Relaxed crystal structures

AlMoO3 (R3c), relaxed in r2SCAN+U:
{"group": "R3c", "cell": {"a": 5.122, "c": 13.55}, "sites": [["Mo", "6a", 0, 0, 0.352], ["Al", "6a", 0, 0, 0.1448], ["O", "18b", 0.2742, -0.048, 0.2461]]}

AlMoO3 (R3m), relaxed in r2SCAN+U:
{"group": "R3m", "cell": {"a": 3.187, "c": 17.971}, "sites": [["Mo", "3a", 0, 0, 0.5], ["Al", "3a", 0, 0, -0.0003], ["O", "3a", 0, 0, 0.1056], ["O", "3a", 0, 0, 0.8943], ["O", "3a", 0, 0, 0.3332]]}

AlMoO3 (P-6m2), relaxed in r2SCAN+U:
{"group": "P-6m2", "cell": {"a": 3.186, "c": 11.982}, "sites": [["Al", "1c", "1/3", "2/3", 0], ["Al", "1f", "2/3", "1/3", 0.5], ["Mo", "2g", 0, 0, 0.2503], ["O", "2h", "1/3", "2/3", 0.1583], ["O", "2i", "2/3", "1/3", 0.3414], ["O", "1a", 0, 0, 0], ["O", "1d", "1/3", "2/3", 0.5]]}
